Relaxed surfaces of CaNbO3 (Pnma)

Miller indices refer to the conventional cell with roughly a = 5.7 Å, b = 8.0 Å, c = 5.6 Å. A slab's termination, or an adsorbate's site, needn't be the most stable one. Unless it was free, the lattice is the bulk crystal's, which may come from another functional.

A (010) slab (8 Ca, 8 Nb and 24 O atoms), relaxed in r2SCAN with the first 14 atoms held:
40
Lattice="5.4971 0 0 0 5.6491 0 0 0 29.1491" pbc="T T F"
Nb 0 0 11.797
Nb 2.749 2.825 11.797
O 3.849 1.155 12.146
O 4.397 3.979 12.146
O 0.464 0.143 13.765
Ca 5.445 2.534 13.765
O 2.284 2.967 13.765
Ca 2.8 5.359 13.765
O 3.849 1.155 15.384
O 4.397 3.979 15.384
Nb 0 0 15.734
Nb 2.749 2.825 15.734
O 1.1 1.67 16.083
O 1.648 4.494 16.083
O 3.938 1.263 7.649
O 4.307 4.087 7.649
Nb 5.43 0.038 7.932
Nb 2.815 2.863 7.932
O 1.219 1.575 8.159
O 1.529 4.4 8.159
Ca 2.671 0.244 9.698
Ca 0.078 3.068 9.698
O 3.181 2.716 9.842
O 5.064 5.541 9.842
O 1.091 1.684 11.442
O 1.658 4.508 11.442
Ca 2.692 0.292 17.675
O 3.196 2.683 17.714
Ca 0.056 3.116 17.675
O 5.049 5.508 17.714
O 1.074 1.696 19.329
O 1.675 4.521 19.329
Nb 2.77 2.801 19.696
Nb 5.476 5.625 19.696
O 3.829 1.124 20.024
O 4.417 3.949 20.024
Ca 0.129 2.474 21.429
Ca 2.62 5.299 21.429
O 0.473 0.222 21.611
O 2.275 3.047 21.611

A (001) slab (8 Ca, 8 Nb and 24 O atoms), relaxed in r2SCAN:
40
Lattice="5.6491 0 0 0 7.874 0 0 0 25.4658" pbc="T T F"
O 4.637 0.104 7.732
O 4.637 3.833 7.732
Ca 0.237 5.905 8.29
O 2.657 5.905 8.252
Ca 0.272 1.968 8.528
Nb 3.026 3.971 8.611
Nb 3.026 7.84 8.611
O 2.652 1.968 8.881
O 1.111 4.265 9.756
O 1.111 7.546 9.756
O 3.838 4.21 10.402
O 3.838 7.601 10.402
O 5.449 1.968 10.854
Nb 5.604 0.006 11.34
Ca 3.027 1.968 11.339
Nb 5.604 3.931 11.34
Ca 2.446 5.905 11.293
O 0.06 5.905 11.831
O 1.63 0.37 12.455
O 1.63 3.567 12.455
O 4.455 0.37 13.01
O 4.455 3.567 13.01
O 2.884 5.905 13.635
Nb 2.78 0.006 14.126
Ca 0.202 1.968 14.126
Nb 2.78 3.931 14.126
Ca 5.271 5.905 14.173
O 2.625 1.968 14.612
O 1.013 4.21 15.064
O 1.013 7.601 15.064
O 3.936 4.265 15.71
O 3.936 7.546 15.71
O 5.476 1.968 16.585
Ca 3.097 1.968 16.938
Nb 0.202 3.971 16.855
Nb 0.202 7.84 16.855
Ca 3.062 5.905 17.176
O 5.481 5.905 17.214
O 1.812 0.104 17.734
O 1.812 3.833 17.734

A (100) slab (8 Ca, 8 Nb and 24 O atoms), relaxed in r2SCAN:
40
Lattice="5.4971 0 0 0 7.874 0 0 0 25.8029" pbc="T T F"
O 1.743 4.076 7.764
O 1.743 7.735 7.764
Ca 2.701 1.968 8.441
O 5.052 5.905 8.526
Nb 0.146 3.99 8.691
Nb 0.146 7.821 8.691
O 0.324 1.968 8.792
Ca 2.797 5.905 8.812
O 3.837 0.333 9.793
O 3.837 3.604 9.793
O 0.997 4.234 10.457
O 0.997 7.577 10.457
Ca 5.408 1.968 11.172
O 3.181 5.905 11.302
Nb 2.744 3.943 11.468
Nb 2.744 7.868 11.468
O 2.299 1.968 11.591
Ca 0.013 5.905 11.832
O 4.382 0.326 12.644
O 4.382 3.611 12.644
O 1.634 4.263 13.159
O 1.634 7.548 13.159
Ca 2.762 1.968 13.971
O 5.048 5.905 14.212
Nb 5.493 0.006 14.335
Nb 5.493 3.931 14.335
O 0.432 1.968 14.501
Ca 2.659 5.905 14.631
O 3.746 0.297 15.345
O 3.746 3.64 15.345
O 1.088 4.27 16.01
O 1.088 7.541 16.01
Ca 0.048 1.968 16.991
O 3.072 5.905 17.011
Nb 2.894 0.053 17.112
Nb 2.894 3.884 17.112
O 2.303 1.968 17.277
Ca 5.45 5.905 17.361
O 4.491 0.139 18.039
O 4.491 3.798 18.039

A (101) slab (12 Ca, 12 Nb and 36 O atoms), relaxed in r2SCAN with the first 20 atoms held:
60
Lattice="7.874 0 0 0 7.8823 0 0 0 25.5407" pbc="T T F"
O 1.968 3.397 11.45
O 4.287 1.642 11.506
O 7.524 1.642 11.506
O 5.905 7.134 11.648
Nb 0 3.619 11.882
Nb 3.937 3.619 11.882
Nb 0 7.56 11.882
Nb 3.937 7.56 11.882
O 1.968 0.103 12.115
O 5.905 3.84 12.314
O 0.35 5.596 12.258
O 3.587 5.596 12.258
Ca 5.905 1.766 13.612
Ca 5.905 5.779 13.686
O 0.35 3.189 13.835
O 3.587 3.189 13.835
O 4.287 0 13.868
O 7.524 0 13.868
Ca 1.968 5.291 14.017
Ca 1.968 1.422 14.091
O 4.107 5.653 7.702
O 7.704 5.653 7.702
O 1.968 7.576 7.689
O 5.905 3.473 7.797
Nb 3.958 3.719 8.041
Nb 7.853 3.719 8.041
Nb 0.054 7.579 8.019
Nb 3.883 7.579 8.019
O 1.968 3.824 8.205
O 5.905 7.739 8.24
O 0.121 1.711 8.297
O 3.816 1.711 8.297
Ca 5.905 1.79 9.635
Ca 5.905 5.766 9.604
Ca 1.968 1.546 9.896
O 4.231 4.037 9.941
O 7.58 4.037 9.941
O 0.312 7.243 9.912
O 3.625 7.243 9.912
Ca 1.968 5.424 10.045
O 1.968 7.29 15.318
O 4.282 5.488 15.367
O 7.529 5.488 15.367
O 5.905 3.058 15.516
Nb 0 3.531 15.841
Nb 3.937 3.531 15.841
Nb 3.947 7.437 15.839
Nb 7.864 7.437 15.839
O 1.968 3.949 16.045
O 0.322 1.541 16.263
O 3.615 1.541 16.263
O 5.905 7.663 16.366
Ca 5.905 1.927 17.525
Ca 5.905 5.584 17.579
O 4.333 3.91 17.689
O 7.478 3.91 17.689
O 0.475 6.95 17.664
O 3.462 6.95 17.664
Ca 1.968 0.846 17.844
Ca 1.968 5.224 17.951

A (121) slab (16 Ca, 16 Nb and 48 O atoms), relaxed in r2SCAN:
80
Lattice="7.8823 0 0 -0.215 11.1393 0 0 0 25.8295" pbc="T T F"
O 7.492 9.467 7.733
O 3.663 1.636 7.851
O 7.548 3.752 7.851
O 3.829 7.43 7.867
Ca 1.588 8.208 8.188
O 1.876 5.413 8.268
Ca 1.837 2.948 8.511
Ca 5.528 2.924 8.563
Nb 7.701 5.371 8.748
Nb 3.671 5.785 8.744
O 6.042 0.586 8.789
Ca 5.846 8.19 8.775
O 1.931 10.447 8.805
Nb 7.601 11.005 8.76
Nb 3.872 0.09 8.853
O 5.824 5.709 9.035
O 0.145 7.261 9.768
O 0.624 1.539 9.94
O 3.614 3.911 9.885
O 4.408 9.586 9.981
O 0.412 4.485 10.425
O 3.664 6.639 10.531
O 7.562 10.071 10.505
O 3.817 1.01 10.568
O 6.018 2.827 10.965
Ca 1.805 0.06 11.439
Ca 5.862 0.128 11.407
Nb 0.099 2.762 11.473
Nb 4.04 2.812 11.514
Nb 0.024 8.307 11.466
Nb 3.962 8.367 11.519
Ca 6.088 5.506 11.63
O 5.942 7.875 11.574
O 2.01 8.794 11.56
Ca 2.139 5.361 11.764
O 2.069 2.775 12.024
O 4.236 4.464 12.649
O 0.369 6.701 12.615
O 7.663 1.132 12.668
O 4.363 9.889 12.813
O 7.568 4.022 13.017
O 4.483 1.639 13.162
O 3.68 7.21 13.215
O 7.694 9.447 13.18
O 1.98 11.136 13.806
Ca 1.91 8.55 14.065
Ca 5.843 8.405 14.2
O 2.038 5.117 14.27
Nb 0.087 5.543 14.311
O 5.989 6.036 14.255
Nb 0.008 11.099 14.316
Nb 4.165 0.01 14.356
Ca 6.284 2.643 14.422
Ca 2.458 2.712 14.39
Nb 4.024 5.604 14.363
O 5.913 11.084 14.864
O 0.447 1.761 15.261
O 4.369 3.84 15.324
O 0.385 7.272 15.298
O 3.637 9.426 15.404
O 7.523 4.324 15.849
O 3.64 1.233 15.889
O 0.435 10 15.944
O 3.904 6.65 16.061
O 6.107 8.202 16.795
O 6.104 2.185 17.041
Nb 0.392 2.681 16.977
O 2.118 3.464 17.024
Nb 4.33 2.906 17.07
Ca 6.085 5.721 17.055
Nb 0.377 8.126 17.086
Nb 4.23 8.54 17.081
Ca 2.211 10.963 17.318
Ca 6.403 10.986 17.267
Ca 2.46 5.703 17.641
O 2.173 8.498 17.562
O 0.6 1.136 17.978
O 0.22 6.481 17.963
O 4.383 10.159 17.978
O 4.439 4.444 18.096

A (110) slab (12 Ca, 12 Nb and 36 O atoms), relaxed in r2SCAN with the first 22 atoms held:
60
Lattice="5.4971 0 0 0 9.6908 0 0 0 28.79" pbc="T T F"
Nb 0 0.094 12.1
Nb 2.749 4.94 12.1
O 4.397 5.897 12.834
Ca 2.8 8.016 13.012
O 3.213 3.257 13.132
O 3.849 0.483 13.242
O 1.1 1.352 13.253
O 0.464 8.269 13.363
Ca 0.052 3.509 13.483
O 1.648 5.629 13.661
Nb 2.749 1.741 14.395
Nb 0 6.586 14.395
O 3.849 7.543 15.129
Ca 5.445 9.663 15.307
O 5.033 4.904 15.427
O 4.397 2.13 15.537
O 1.648 2.998 15.548
O 2.284 0.224 15.658
Ca 2.697 5.156 15.778
O 1.1 7.275 15.956
Nb 0 3.387 16.69
Nb 2.749 8.233 16.69
O 3.809 3.443 7.67
Nb 3.063 1.769 8.033
Ca 2.581 5.148 8.434
O 3.372 9.58 8.517
O 0.512 4.609 8.824
O 1.362 1.958 8.945
O 3.907 6.843 8.915
O 1.221 7.629 8.868
Ca 0.118 9.616 9.041
Nb 5.088 3.08 9.433
Nb 2.806 8.066 9.722
O 3.763 4.236 10.502
Ca 0.002 6.176 10.463
O 4.987 1.601 10.876
O 4.429 8.513 11.005
O 1.664 9.423 10.993
O 2.28 6.64 11.142
Ca 2.512 1.949 11.173
O 1.155 3.98 11.5
O 4.483 9.063 17.378
Ca 2.822 1.613 17.614
O 1.136 4.646 17.741
O 3.135 6.517 17.712
Ca 5.412 6.758 17.832
O 0.505 1.85 17.947
O 3.783 3.774 17.905
O 1.756 8.979 18.239
Nb 0.112 0.151 19.053
Nb 2.661 5.15 19.087
O 3.966 1.082 19.562
Ca 5.26 3.069 19.88
O 5.174 7.997 19.984
O 4.402 5.238 20.099
O 2.229 6.852 20.351
Ca 2.857 8.986 20.386
O 1.09 0.78 20.474
O 1.432 4.496 20.485
Nb 0.455 6.289 20.699

A (111) slab (12 Ca, 12 Nb and 36 O atoms), relaxed in r2SCAN with the first 24 atoms held:
60
Lattice="7.8823 0 0 3.8336 8.8046 0 0 0 25.6283" pbc="T T F"
O 2.192 0.476 11.033
O 7.668 4.077 11.072
Nb 4.049 8.8 11.213
Nb 7.99 8.8 11.213
O 4.478 4.718 11.355
O 9.954 8.319 11.393
O 4.582 1.86 11.885
Ca 10.258 6.084 12.242
Ca 6.245 6.051 12.308
O 7.876 1.562 12.48
O 2.192 3.372 12.482
O 4.478 7.613 12.803
Nb 4.156 3.516 12.975
Nb 8.097 3.516 12.975
O 7.668 8.224 13.146
O 6.12 3.66 13.468
O 8.319 5.47 13.469
Ca 2.067 0.981 13.642
Ca 5.936 0.948 13.708
O 3.73 5.172 14.064
O 3.834 2.315 14.595
O 10.074 7.518 14.557
Nb 4.156 7.037 14.736
Nb 8.097 7.037 14.736
O 6.034 1.796 7.404
Nb 7.964 1.736 7.742
Nb 4.082 1.757 7.788
O 2.113 1.383 7.888
O 8.206 6.718 8.068
O 8.266 3.555 8.432
O 3.928 3.41 8.766
Ca 6.21 7.828 8.765
Ca 10.04 7.813 8.885
O 6.032 5.232 9.025
O 4.437 0.569 9.312
Nb 8.004 5.321 9.304
O 7.663 1.021 9.538
Nb 4.137 5.26 9.474
O 9.994 5.369 9.836
Ca 1.939 2.807 10.131
Ca 5.991 2.774 10.124
O 4.287 7.203 10.056
O 7.584 6.901 10.648
O 8.548 2.962 14.86
O 6.126 6.544 14.916
O 0.798 0.109 15.27
Ca 6.491 4.362 15.881
O 7.831 8.624 15.943
O 6.234 1.555 16.002
Ca 2.384 4.489 16.079
O 8.569 5.986 16.261
Nb 4.149 1.905 16.476
O 3.805 6.565 16.547
Nb 8.122 1.822 16.646
O 4.522 3.648 16.923
O 2.307 1.775 16.978
Ca 9.995 8.069 17.003
Ca 5.788 8.132 17.092
O 7.852 3.404 17.453
O 7.96 0.396 17.862

A (012) slab (16 Ca, 16 Nb and 48 O atoms), relaxed in r2SCAN:
80
Lattice="5.6491 0 0 0 16.6798 0 0 0 25.9493" pbc="T T F"
O 4.354 16.081 7.656
Ca 5.275 13.972 8.106
O 0.257 5.811 8.161
O 2.102 1.288 8.418
O 1.163 12.279 8.5
Nb 2.834 16.169 8.698
O 4.46 2.867 8.802
O 5.627 9.431 8.784
Nb 0.474 7.39 8.939
O 4.134 11.937 8.9
Ca 5.623 0.986 9.008
O 2.4 7.621 9.006
Ca 3.272 9.662 9.196
O 1.175 15.243 9.381
Nb 0.117 11.236 9.614
Nb 2.862 2.678 9.7
O 3.887 14.87 9.928
Ca 5.369 4.639 10.076
O 2.872 4.698 10.122
O 4.694 7.166 10.278
Ca 2.598 12.975 10.351
O 1.046 2.628 10.723
Nb 2.691 6.576 10.75
O 1.762 10.621 10.666
O 0.175 12.862 10.928
Nb 5.636 14.859 11.088
O 4.486 10.357 11.188
O 5.473 0.145 11.294
O 3.811 2.429 11.444
Ca 3.136 -0.001 11.884
O 2.606 8.279 11.905
Ca 0.097 8.502 11.916
O 1.145 5.933 12.017
O 1.652 14.836 12.223
Nb 5.604 1.903 12.276
Nb 2.779 10.249 12.406
O 3.9 5.746 12.542
O 2.938 12.222 12.68
O 4.439 14.633 12.699
Ca 2.535 3.89 12.851
Ca 5.36 11.978 13.098
O 1.614 1.234 13.25
O 0.113 3.645 13.269
O 1.076 10.122 13.407
Nb 5.604 5.619 13.543
O 4.476 1.031 13.726
Nb 2.78 13.965 13.674
O 3.969 9.935 13.932
Ca 2.922 7.366 14.034
O 5.431 7.589 14.044
Ca 0.311 15.869 14.066
O 0.986 13.439 14.505
O 2.648 15.723 14.655
O 1.661 5.511 14.762
Nb 2.812 1.009 14.862
O 2.999 3.006 15.021
Nb 5.515 9.292 15.2
O 3.87 13.24 15.226
O 4.587 5.246 15.283
Ca 5.423 2.893 15.599
O 1.869 8.702 15.672
O 0.047 11.17 15.827
Ca 2.544 11.229 15.873
O 1.062 0.998 16.021
Nb 0.038 13.19 16.249
Nb 2.942 4.632 16.335
O 4 0.625 16.568
Ca 0.447 6.206 16.753
O 5.225 8.247 16.943
Ca 2.799 14.882 16.941
O 1.309 3.931 17.049
Nb 3.299 8.478 17.01
O 1.636 13.001 17.148
O 2.803 6.437 17.165
Nb 0.009 16.379 17.251
O 3.987 3.589 17.449
O 4.926 14.58 17.531
Ca 2.451 1.896 17.843
O 3.081 10.057 17.788
O 1.529 16.466 18.293

A (210) slab (16 Ca, 16 Nb and 48 O atoms), relaxed in r2SCAN with the first 30 atoms held:
80
Lattice="5.4971 0 0 0 16.7306 0 0 0 25.5302" pbc="T T F"
O 4.397 1.673 11.137
Ca 2.697 7.564 11.106
O 3.849 10.038 11.137
Ca 0.052 15.929 11.106
Nb 0 5.613 11.498
Nb 2.749 13.978 11.498
O 1.648 1.188 11.859
Ca 2.8 3.662 11.89
O 1.1 9.554 11.859
Ca 5.445 12.028 11.89
O 0.464 3.808 12.297
O 2.284 12.174 12.297
O 3.849 5.674 12.703
O 4.397 14.039 12.703
Nb 0 1.907 12.827
Nb 2.749 10.273 12.827
O 1.1 6.506 12.952
O 1.648 14.871 12.952
O 5.033 0.006 13.358
O 3.213 8.372 13.358
Ca 2.697 0.153 13.765
O 3.849 2.626 13.796
Ca 0.052 8.518 13.765
O 4.397 10.992 13.796
Nb 2.749 6.567 14.157
Nb 0 14.932 14.157
O 1.1 2.142 14.517
Ca 5.445 4.616 14.548
O 1.648 10.507 14.517
Ca 2.8 12.981 14.548
O 3.596 6.013 7.322
O 4.649 14.379 7.322
O 1.048 4.474 7.927
Nb 2.834 7.71 7.882
O 1.7 12.84 7.927
Nb 5.412 16.076 7.882
O 4.072 0.588 8.599
Ca 0.028 6.478 8.587
O 4.174 8.953 8.599
Ca 2.721 14.844 8.587
Nb 2.639 4.989 8.728
Nb 0.109 13.354 8.728
O 1.279 0.124 9.074
O 1.47 8.489 9.074
Ca 0.045 2.791 9.198
Ca 2.703 11.156 9.198
O 2.304 2.825 9.679
O 0.445 11.19 9.679
O 4.412 4.763 9.965
O 3.834 13.128 9.965
Nb 2.8 0.989 10.11
Nb 5.446 9.354 10.11
O 1.698 5.517 10.435
O 1.05 13.883 10.435
O 5.046 7.434 10.779
O 3.2 15.799 10.779
O 2.233 4.793 14.998
O 0.516 13.158 14.998
O 4.436 6.528 15.341
O 3.81 14.893 15.341
O 1.582 7.478 15.539
O 1.166 15.843 15.539
Nb 2.723 2.925 15.642
Nb 0.026 11.291 15.642
O 3.197 0.981 15.99
O 5.048 9.346 15.99
O 4.345 3.57 16.325
O 3.901 11.936 16.325
Ca 0.002 1.432 16.541
Ca 2.747 9.797 16.541
Nb 5.231 7.515 16.795
Nb 3.015 15.881 16.795
O 1.644 3.036 17.11
O 1.105 11.402 17.11
Ca 2.548 5.706 17.259
Ca 0.201 14.072 17.259
O 3.609 7.765 17.647
O 4.637 16.13 17.647
O 0.635 6.453 17.957
O 2.113 14.818 17.957

A (120) slab (16 Ca, 16 Nb and 48 O atoms), relaxed in r2SCAN:
80
Lattice="5.4971 0 0 0 13.7713 0 0 0 27.6608" pbc="T T F"
O 3.001 12.331 7.264
O 1.621 5.769 7.784
O 4.613 2.848 7.999
Ca 2.508 3.662 8.104
Ca 2.726 10.244 8.1
Nb 2.826 0.004 8.351
O 1.64 1.523 8.522
O 4.175 8.238 8.488
O 0.545 10.57 8.469
Nb 2.829 6.767 8.727
O 4.482 0.464 9.258
O 3.81 5.201 9.278
Nb 5.412 2.292 9.529
O 1.549 8.095 9.464
Nb 5.411 9.29 9.715
Ca 0.042 12.335 9.924
Ca 0.247 6.013 10.022
O 2.3 12.906 9.986
O 1.179 3.79 10.137
O 3.816 10.49 10.15
O 3.973 2.997 10.756
Nb 2.822 4.736 11.122
O 1.042 10.383 11.131
O 4.928 8.043 11.273
Ca 2.8 1.096 11.4
O 0.49 1.253 11.437
Nb 2.713 11.545 11.48
Ca 2.594 8.361 11.649
O 4.387 12.648 11.95
O 1.584 6.2 12.064
O 4.375 5.504 12.176
Ca 5.457 3.324 12.648
O 1.633 12.707 12.72
O 2.324 3.649 12.889
Nb 5.463 7.017 12.95
O 3.172 10.33 12.968
Nb 0.015 0.087 13.051
Ca 5.49 10.714 13.325
O 3.922 1.276 13.417
O 1.063 8.594 13.686
O 3.811 7.764 13.908
O 1.174 1.311 14.177
Ca 2.741 5.644 14.269
Nb 2.763 2.5 14.543
O 0.423 6.028 14.626
Nb 2.715 9.341 14.644
O 5.072 12.709 14.705
O 4.381 3.651 14.874
Ca 2.709 13.034 14.946
O 1.627 10.854 15.418
O 4.332 10.158 15.53
O 1.639 3.71 15.643
Ca 5.343 7.997 15.945
Nb 5.461 4.813 16.114
O 3.239 1.334 16.157
Ca 0.051 1.491 16.194
O 2.18 8.315 16.321
O 3.79 5.975 16.463
Nb 0.073 11.622 16.472
O 1.225 13.361 16.838
O 1.067 5.868 17.444
O 3.927 12.568 17.457
O 5.049 3.452 17.608
Ca 2.996 10.345 17.572
Ca 2.791 4.023 17.67
Nb 2.662 7.068 17.879
Nb 2.663 0.294 18.065
O 4.298 8.263 18.13
O 1.733 2.122 18.336
O 1.061 11.157 18.316
Nb 0.081 9.591 18.866
O 4.389 1.063 19.072
O 3.294 5.788 19.125
O 1.426 8.121 19.106
Nb 0.078 2.582 19.243
Ca 5.475 6.114 19.494
Ca 5.257 12.696 19.49
O 1.865 13.51 19.595
O 4.37 10.589 19.81
O 0.252 4.027 20.33

A (010) slab (32 Ca, 32 Nb and 96 O atoms), relaxed in r2SCAN:
160
Lattice="5.4971 0 0 0 22.5964 0 0 0 30.768" pbc="T T F"
O 5.156 11.011 7.518
O 3.154 2.719 7.619
O 5.053 5.357 7.603
O 3.219 8.105 7.587
Ca 5.356 8.803 7.691
Ca 2.762 0.423 7.768
Ca 5.388 3.043 7.796
Ca 2.879 5.854 7.785
O 1.064 7.313 9.131
O 1.642 4.491 9.237
O 1.565 10.062 9.233
Nb 0.011 11.393 9.24
O 1.206 12.936 9.22
O 1.6 15.754 9.244
O 1.725 21.476 9.191
O 1.112 1.658 9.253
O 1.155 18.592 9.259
Nb 2.698 8.506 9.41
Nb 2.736 2.819 9.537
Nb 0.008 5.65 9.495
Nb 2.701 14.148 9.547
Nb 0.084 16.927 9.523
Nb 2.697 19.704 9.536
Nb 0.035 22.473 9.478
O 4.307 15.386 9.743
O 3.838 1.143 9.845
O 4.349 9.642 9.784
O 3.987 12.578 9.838
O 3.94 18.197 9.786
O 4.385 20.955 9.781
O 4.4 3.951 9.908
O 3.817 6.757 9.861
Ca 2.806 11.054 11.268
Ca 5.435 13.836 11.326
Ca 2.835 16.7 11.343
Ca 5.443 8.264 11.406
O 2.312 8.575 11.427
O 0.474 11.426 11.431
O 2.326 14.267 11.426
O 0.444 17.063 11.442
Ca 5.429 19.482 11.397
Ca 2.781 22.333 11.444
O 0.453 0.189 11.487
Ca 5.443 2.512 11.492
O 2.273 2.994 11.516
Ca 2.789 5.385 11.511
O 0.445 5.816 11.466
O 2.28 19.951 11.453
O 3.852 12.441 13.032
O 4.4 15.276 13.036
O 3.849 18.12 13.028
O 3.841 1.169 13.092
O 4.394 3.985 13.111
O 3.848 6.809 13.118
O 4.387 9.63 13.059
O 4.397 20.944 13.054
Nb 5.492 11.303 13.35
Nb 5.491 0.012 13.438
Nb 5.492 5.66 13.44
Nb 2.749 8.476 13.404
Nb 2.752 14.128 13.395
Nb 0.006 16.951 13.399
Nb 2.748 19.792 13.418
Nb 2.75 2.833 13.464
O 1.104 12.963 13.734
O 1.64 15.79 13.736
O 1.098 1.679 13.814
O 1.649 4.506 13.809
O 1.108 7.319 13.772
O 1.616 10.128 13.76
O 1.109 18.619 13.752
O 1.637 21.452 13.774
Ca 2.687 11.576 15.334
Ca 0.048 14.413 15.337
Ca 2.687 0.278 15.434
O 3.224 2.667 15.417
Ca 0.048 3.114 15.431
O 5.01 5.503 15.416
Ca 2.696 5.957 15.412
O 3.217 8.355 15.394
Ca 0.054 8.778 15.368
O 5.022 11.16 15.359
O 3.224 13.965 15.351
O 5.01 16.802 15.352
Ca 2.696 17.255 15.356
O 3.217 19.654 15.374
Ca 0.054 20.076 15.4
O 5.022 22.458 15.409
O 1.104 1.665 17.034
O 1.64 4.492 17.032
O 1.109 7.321 17.016
O 1.637 10.154 16.994
O 1.098 12.977 16.954
O 1.649 15.804 16.959
O 1.108 18.617 16.996
O 1.616 21.426 17.008
Nb 2.748 8.493 17.35
Nb 5.491 11.31 17.33
Nb 2.75 14.132 17.304
Nb 5.492 16.959 17.328
Nb 5.492 0.005 17.418
Nb 2.752 2.83 17.373
Nb 0.006 5.653 17.369
Nb 2.749 19.774 17.364
O 3.848 18.107 17.65
O 3.852 1.142 17.736
O 4.4 3.978 17.732
O 3.849 6.822 17.74
O 4.397 9.646 17.714
O 3.841 12.467 17.676
O 4.394 15.284 17.657
O 4.387 20.928 17.709
O 0.474 0.127 19.337
O 2.326 2.969 19.342
O 0.444 5.765 19.326
O 2.28 8.653 19.315
Ca 2.781 11.034 19.324
O 0.453 11.488 19.281
Ca 5.443 13.811 19.276
O 2.273 14.293 19.252
Ca 2.789 16.683 19.257
O 0.445 17.114 19.302
O 2.312 19.873 19.341
Ca 5.435 2.538 19.442
Ca 2.835 5.402 19.425
Ca 5.429 8.184 19.371
Ca 5.443 19.562 19.362
Ca 2.806 22.352 19.5
O 3.987 1.279 20.93
O 3.838 12.441 20.923
O 4.4 15.249 20.86
O 3.817 18.055 20.907
O 4.307 4.088 21.025
O 3.94 6.899 20.982
O 4.385 9.657 20.987
O 4.349 20.94 20.984
Nb 2.701 2.85 21.221
Nb 0.084 5.629 21.245
Nb 2.697 8.405 21.232
Nb 2.736 14.118 21.231
Nb 0.035 11.175 21.29
Nb 0.008 16.949 21.273
Nb 2.698 19.804 21.358
Nb 0.011 0.095 21.528
O 1.206 1.637 21.548
O 1.6 4.456 21.524
O 1.155 7.294 21.509
O 1.112 12.956 21.515
O 1.642 15.79 21.531
O 1.565 21.36 21.535
O 1.725 10.178 21.577
O 1.064 18.611 21.637
Ca 2.762 11.721 23
Ca 5.388 14.342 22.972
Ca 2.879 17.152 22.983
O 3.154 14.017 23.149
Ca 5.356 20.101 23.077
O 5.053 16.655 23.165
O 3.219 19.403 23.181
O 5.156 22.309 23.25
